Relaxed structures from a DFT study of Ru on Al's site in GaAlAs2 (P-4m2)

They can include metastable forms and reference structures, such as a clean host or a free molecule. Learned potentials proposed many of the starting structures, and made any amorphous part.

A periodic cell (Al11As24Ga12Ru, charge -2, atomic moments summing to 0.7 μB), relaxed in HSE06:
48
Lattice="-4.0142 -8.0284 -5.6691 4.0142 -8.0284 5.6691 -8.0284 4.0142 5.6691" pbc="T T T"
Al -2.007 -9.93 -2.793
Al -6.082 -6.026 -2.843
As -2.035 -12.001 -1.457
As -1.986 -7.852 -1.462
As -1.991 -4.207 -1.531
As -6.008 -8.023 -1.406
As -6.022 -4.029 -1.411
Ga -3.941 -4.038 -0.054
Ga -0.022 -16.013 0.031
Ga -0.043 -12.067 0.004
Ga -8.024 -8.005 0.016
Ga -3.942 -8.039 -0.015
Ga -0.048 -8.05 -0.01
Ga -0.055 -4.011 -0.036
Ga -7.998 -3.952 0.065
As -0.116 -14.015 1.434
As -0.007 -10.065 1.424
As -4.027 -10.049 1.446
As -4.019 -6.022 1.423
As 0.017 -6.019 1.403
As -3.944 -2.019 1.401
As 0.036 -1.987 1.409
As -8.021 -6.003 1.456
As -7.98 -1.971 1.512
Ru -10.093 -2.029 2.652
Al -2.002 -10.059 2.843
Al -1.99 -6.006 2.809
Al 1.989 -6.016 2.844
Al -5.952 -1.999 2.809
Al -1.96 -1.981 2.828
Al 1.979 -10.134 2.856
Al -6.023 -10.043 2.872
Al -6.005 -6.023 2.866
As 2.01 -8.06 4.226
As -1.994 -8.014 4.211
As -2.014 -4.002 4.242
As -6.015 -12.044 4.291
As -6.017 -8.034 4.28
As -6.024 -3.998 4.253
As -6.018 -0.005 4.256
Ga -3.972 -8.078 5.698
Ga 0.004 -8.035 5.66
Ga -4.025 -4.021 5.685
Ga -0.008 -4.014 5.675
As -4.043 -6.035 7.1
As -0.068 -6.03 7.093
As -4.015 -2 7.107
Al -2.05 -6.018 8.531

A periodic cell (Al11As24Ga12Ru, charge +1), relaxed in DD-RSH-CAM:
48
Lattice="-4.0142 -8.0284 -5.6691 4.0142 -8.0284 5.6691 -8.0284 4.0142 5.6691" pbc="T T T"
Al -6.009 -6.02 -2.8
Ru -2.001 -6.02 -2.813
As -2.008 -7.994 -1.494
As -2.014 -4.063 -1.479
As -2.01 -12.045 -1.427
As -6.014 -8.039 -1.444
As -6.029 -3.993 -1.429
Ga -4.017 -8.017 -0.005
Ga -0.001 -8.025 0
Ga -8.043 -4.016 -0.012
Ga -4.026 -4.02 0
As -4.007 -10.035 1.403
As -0.014 -10.042 1.421
As -8.021 -6.021 1.403
As -4.014 -6.021 1.421
As -0.008 -6.026 1.43
As -4.035 -2.007 1.417
As -0.028 -2.01 1.405
As 0.091 -14.059 1.49
As -8.112 -2.004 1.473
Al -6.019 -10.029 2.811
Al -2.018 -10.026 2.828
Al -10.036 -6.042 2.77
Al -6.025 -6.024 2.824
Al -2.015 -6.023 2.836
Al -2.026 -2.02 2.831
Al -6.037 -2.022 2.858
As -6.016 -12.037 4.21
As -6.032 -8.033 4.221
As -2.012 -8.036 4.239
As 2.012 -8.035 4.24
As -6.029 -4.031 4.237
As -2.017 -4.02 4.231
As -6.013 -0.001 4.225
Ga -8.022 -8.024 5.665
Ga -4.032 -8.02 5.653
Ga -0.001 -8.031 5.662
Ga -4.022 -4.016 5.666
Ga -0.011 -4.02 5.665
Ga -8.015 -0.016 5.657
Ga -4.006 -0.001 5.655
Ga -8.01 4.001 5.652
As -3.987 -6.029 7.082
As 0.037 -6.028 7.086
As -4.012 -2.006 7.08
Al -6.005 -6.015 8.446
Al -1.979 -6.026 8.494
Al -6.014 -2.009 8.482

A periodic cell (Al11As24Ga12Ru, atomic moments summing to 0.8 μB), relaxed in DD-RSH-CAM:
48
Lattice="-4.0142 -8.0284 -5.6691 4.0142 -8.0284 5.6691 -8.0284 4.0142 5.6691" pbc="T T T"
Ga -4.019 -8.023 -5.664
Al -6.079 -6.021 -2.834
As -1.996 -7.939 -1.493
As -2.01 -4.119 -1.487
As -2.005 -12.028 -1.441
As -6.026 -8.03 -1.442
As -6.04 -4.009 -1.435
Ga 0 -12.049 0.001
Ga -4.009 -8.018 -0.015
Ga -8.04 -4.006 0.01
Ga -4.016 -4.03 -0.016
As -4.011 -10.032 1.411
As -0.017 -10.034 1.407
As -8.013 -6.026 1.418
As -4.018 -6.025 1.425
As 0 -6.02 1.43
As -3.97 -2.016 1.405
As 0.007 -2.01 1.406
As -0.039 -14.05 1.49
As -7.993 -2.011 1.497
Al -6.02 -10.037 2.824
Al -2.012 -10.038 2.826
Al -10.024 -5.996 2.801
Al -6.018 -6.028 2.839
Al -2.008 -6.024 2.829
Ru -10.04 -2.008 2.753
Al -5.959 -2.018 2.829
Al -1.984 -2.008 2.826
As -6.029 -12.038 4.236
As 2.006 -8.052 4.23
As -6.023 -8.041 4.237
As -2.011 -8.036 4.23
As -6.009 -4.019 4.232
As -2.002 -4.015 4.226
As -6.012 -0.007 4.226
Ga -4.016 -8.04 5.674
Ga -0.002 -8.033 5.662
Ga -8.027 -3.999 5.655
Ga -4.011 -4.011 5.665
Ga 0.001 -4.015 5.666
Ga -8.028 -0.012 5.65
Ga -4.015 -0.003 5.665
As -4.021 -6.023 7.086
As -0.036 -6.026 7.085
As -4.016 -2.007 7.094
Al -6.032 -6.058 8.473
Al -2.027 -6.022 8.506
Al -6.022 -2.012 8.497

A periodic cell (Al11As24Ga12Ru, charge -1, atomic moments summing to 1.6 μB), relaxed in DD-RSH-CAM:
48
Lattice="-4.0142 -8.0284 -5.6691 4.0142 -8.0284 5.6691 -8.0284 4.0142 5.6691" pbc="T T T"
Al -6.007 -6.022 -2.875
Al -2.003 -9.952 -2.816
As -2.016 -12.005 -1.446
As -6.021 -8.017 -1.437
As -1.999 -7.923 -1.395
As -2.009 -4.122 -1.396
As -6.017 -4.032 -1.448
Ga -0.006 -16.04 0
Ga -0.012 -12.052 0
Ga -4.01 -8.029 0.002
Ga -0.001 -8.03 0.009
Ga -8.017 -3.999 0.002
Ga -4.012 -4.006 0
Ga -0.005 -4.008 0.007
As -0.004 -14.045 1.418
As 0.003 -10.05 1.431
As -4.023 -10.045 1.436
As -8.03 -6.013 1.432
As -4.026 -6.016 1.436
As 0.022 -6.017 1.44
As -8.024 -2.005 1.421
As -3.999 -1.993 1.436
As 0.017 -1.985 1.431
Al -6.023 -10.042 2.849
Al -2.002 -10.043 2.837
Al -6.024 -6.018 2.845
Al -2 -6.013 2.821
Ru -10.041 -2.005 2.811
Al -6.031 -2.003 2.801
Al -1.991 -1.994 2.833
Al 1.997 -10.122 2.852
Al 2.009 -6.022 2.853
As -6.022 -12.054 4.241
As 2.009 -8.068 4.224
As -6.029 -8.027 4.239
As -2.004 -8.017 4.218
As -6.027 -4.002 4.233
As -2.013 -4.009 4.234
As -6.028 -0.007 4.235
Ga -4.008 -8.04 5.666
Ga 0.001 -8.025 5.664
Ga -4.023 -4.02 5.671
Ga -0.005 -4.018 5.669
Ga -4.016 0.004 5.668
As -4.03 -6.033 7.102
As -0.021 -6.025 7.1
As -4.014 -2.008 7.101
Al -2.023 -6.027 8.507

A periodic cell (Al11As24Ga12Ru, charge -2, atomic moments summing to 2.4 μB), relaxed in DD-RSH-CAM:
48
Lattice="-4.0142 -8.0284 -5.6691 4.0142 -8.0284 5.6691 -8.0284 4.0142 5.6691" pbc="T T T"
Al -5.985 -6.023 -2.895
Al -2.01 -9.99 -2.776
Ru -2.007 -6.016 -2.831
As -6.02 -4.039 -1.45
As -2.016 -12.039 -1.446
As -6.016 -8.012 -1.434
As -2.003 -8.011 -1.403
As -2.001 -4.026 -1.401
Ga -0.016 -16.031 0.009
Ga -0.01 -12.067 0.005
Ga -8.03 -8.017 -0.001
Ga -3.993 -8.044 -0.001
Ga -0.015 -8.041 -0.005
Ga -8.021 -3.997 0.011
Ga -4.002 -4.001 -0.01
Ga -0.021 -3.98 0.001
As 0.019 -14.054 1.41
As 0.017 -10.055 1.434
As -8.04 -6.018 1.444
As -4.019 -6.018 1.426
As 0.015 -6.01 1.412
As -8.037 -2.008 1.417
As -4.007 -1.995 1.446
As 0.028 -1.978 1.448
As -4.029 -10.051 1.451
Al -1.992 -10.053 2.832
Al -6.021 -6.018 2.835
Al -1.992 -6.015 2.811
Al 1.995 -6.021 2.842
Al -6.047 -1.992 2.792
Al -1.988 -1.986 2.83
Al 1.991 -10.081 2.886
Al -6.027 -10.049 2.856
As -6.032 -12.06 4.244
As -6.023 -8.024 4.235
As -1.998 -8.017 4.208
As 2.001 -8.034 4.217
As -6.024 -4 4.227
As -2.01 -4.008 4.23
As -6.032 0 4.237
Ga -3.999 -8.058 5.671
Ga 0.002 -8.029 5.664
Ga -4.021 -4.018 5.672
Ga -0.001 -4.016 5.671
As -4.042 -6.033 7.098
As -0.022 -6.027 7.1
As -4.016 -2.004 7.1
Al -2.031 -6.025 8.499

A periodic cell (Al11As24Ga12Ru, charge -3, atomic moments summing to 1.7 μB), relaxed in DD-RSH-CAM:
48
Lattice="-4.0142 -8.0284 -5.6691 4.0142 -8.0284 5.6691 -8.0284 4.0142 5.6691" pbc="T T T"
Al -5.995 -6.024 -2.89
Al -2.002 -9.933 -2.744
As -2.015 -12.02 -1.455
As -6.014 -8.013 -1.428
As -1.987 -7.906 -1.436
As -1.983 -4.137 -1.439
As -6.016 -4.047 -1.443
Ga -0.016 -16.03 0.011
Ga -0.009 -12.062 0.003
Ga -4.011 -12.043 0
Ga -8.029 -8.01 0.002
Ga -3.975 -8.049 -0.014
Ga -0.03 -8.044 -0.002
Ga -8.018 -3.98 0.023
Ga -3.975 -4.015 -0.024
Ga -0.027 -3.974 0.006
As -0.037 -14.05 1.384
As 0.015 -10.072 1.447
As -4.018 -6.023 1.429
As 0.033 -6.011 1.411
As -3.986 -1.998 1.444
As -4.028 -10.055 1.457
As -8.038 -6.01 1.456
As -8.047 -2.005 1.458
As 0.053 -1.958 1.459
Ru -10.094 -2.007 2.729
Al -1.992 -10.065 2.84
Al -6.013 -6.008 2.842
Al -1.981 -6.016 2.804
Al -6.037 -1.985 2.783
Al -1.973 -1.973 2.822
Al -6.023 -10.053 2.865
Al 1.972 -10.138 2.92
Al 1.997 -6.023 2.854
As -6.03 -12.066 4.249
As 1.998 -8.054 4.212
As -6.019 -8.022 4.237
As -1.994 -8.018 4.209
As -6.027 -3.988 4.232
As -2.006 -4.003 4.226
As -6.032 -0.001 4.24
Ga -3.996 -8.069 5.682
Ga 0.006 -8.028 5.673
Ga -4.021 -4.02 5.672
As -4.065 -6.035 7.106
As -0.042 -6.023 7.106
As -4.013 -2.003 7.106
Al -2.049 -6.031 8.498

A periodic cell (Al11As24Ga12Ru, charge -1), relaxed in DD-RSH-CAM:
48
Lattice="-4.0142 -8.0284 -5.6691 4.0142 -8.0284 5.6691 -8.0284 4.0142 5.6691" pbc="T T T"
Al -6.149 -6.019 -2.829
As -1.995 -7.845 -1.523
As -2.01 -4.202 -1.53
As -2.006 -12.01 -1.435
As -6.027 -8.026 -1.43
As -6.034 -4.012 -1.424
Ga -0.014 -16.029 0.023
Ga -0.011 -12.056 0.021
Ga -4.014 -12.04 0.004
Ga -8.029 -8.02 0.004
Ga -3.99 -8.021 -0.023
Ga -0.02 -8.012 -0.021
Ga -8.019 -3.981 0.036
Ga -3.984 -4.035 -0.028
Ga -0.029 -4.026 -0.024
As -4.019 -10.031 1.426
As -0.019 -10.031 1.418
As -8.01 -6.019 1.441
As -4.022 -6.026 1.437
As 0.011 -6.019 1.442
As -3.918 -2.016 1.403
As 0.041 -2.003 1.409
As -0.141 -14.045 1.518
As -7.914 -2.006 1.552
Ru -10.055 -2.008 2.61
Al -6.02 -10.034 2.849
Al -2.013 -10.043 2.836
Al -2.004 -6.019 2.832
Al 2.006 -6.021 2.85
Al -10.015 -5.94 2.849
Al -5.888 -2.01 2.831
Al -1.947 -1.996 2.828
Al 1.975 -10.113 2.85
Al -6.012 -6.022 2.861
As 2.002 -8.056 4.238
As -2.012 -8.031 4.235
As -6.004 -4.007 4.249
As -2.001 -4.008 4.235
As -6.017 -0.008 4.245
As -6.024 -12.034 4.267
As -6.022 -8.037 4.265
Ga -4.003 -8.06 5.703
Ga -0.004 -8.028 5.672
Ga -4.009 -4.013 5.678
As -4.05 -6.024 7.105
As -0.098 -6.02 7.096
As -4.013 -2.001 7.108
Al -2.067 -6.02 8.53

A periodic cell (Al11As24Ga12Ru, charge -2, atomic moments summing to 0.8 μB), relaxed in DD-RSH-CAM:
48
Lattice="-4.0142 -8.0284 -5.6691 4.0142 -8.0284 5.6691 -8.0284 4.0142 5.6691" pbc="T T T"
Al -5.996 -6.025 -2.877
Ru -2.095 -6.014 -2.88
Al -2.002 -9.946 -2.775
As -2.013 -12.015 -1.453
As -6.016 -8.017 -1.427
As -1.99 -7.932 -1.412
As -1.982 -4.109 -1.421
As -6.015 -4.036 -1.438
Ga -0.011 -16.042 0.002
Ga -0.008 -12.056 -0.001
Ga -8.032 -8.018 0.002
Ga -3.986 -8.038 -0.003
Ga -0.016 -8.038 0.002
Ga -8.023 -3.978 0.015
Ga -3.99 -4.015 -0.008
Ga -0.013 -3.991 0.006
As -0.026 -14.049 1.381
As -4.02 -10.051 1.448
As 0.023 -10.06 1.436
As -8.037 -6.008 1.44
As -4.02 -6.021 1.437
As 0.03 -6.014 1.425
As -4.001 -2.001 1.44
As 0.035 -1.975 1.448
As -8.082 -1.995 1.46
Al -1.986 -10.056 2.833
Al -6.021 -6.014 2.842
Al -1.986 -6.016 2.813
Al -6.053 -1.994 2.786
Al -1.983 -1.984 2.828
Al 1.999 -10.12 2.883
Al -6.019 -10.045 2.855
Al 2.005 -6.022 2.854
As -6.027 -12.058 4.241
As 2.002 -8.059 4.217
As -6.018 -8.024 4.237
As -1.998 -8.021 4.209
As -6.026 -3.995 4.231
As -2.007 -4.007 4.229
As -6.027 -0.006 4.236
Ga -3.997 -8.06 5.676
Ga 0 -8.033 5.665
Ga -4.022 -4.018 5.669
Ga 0.003 -4.017 5.668
As -4.037 -6.031 7.098
As -0.021 -6.028 7.1
As -4.012 -2.006 7.104
Al -2.028 -6.029 8.502
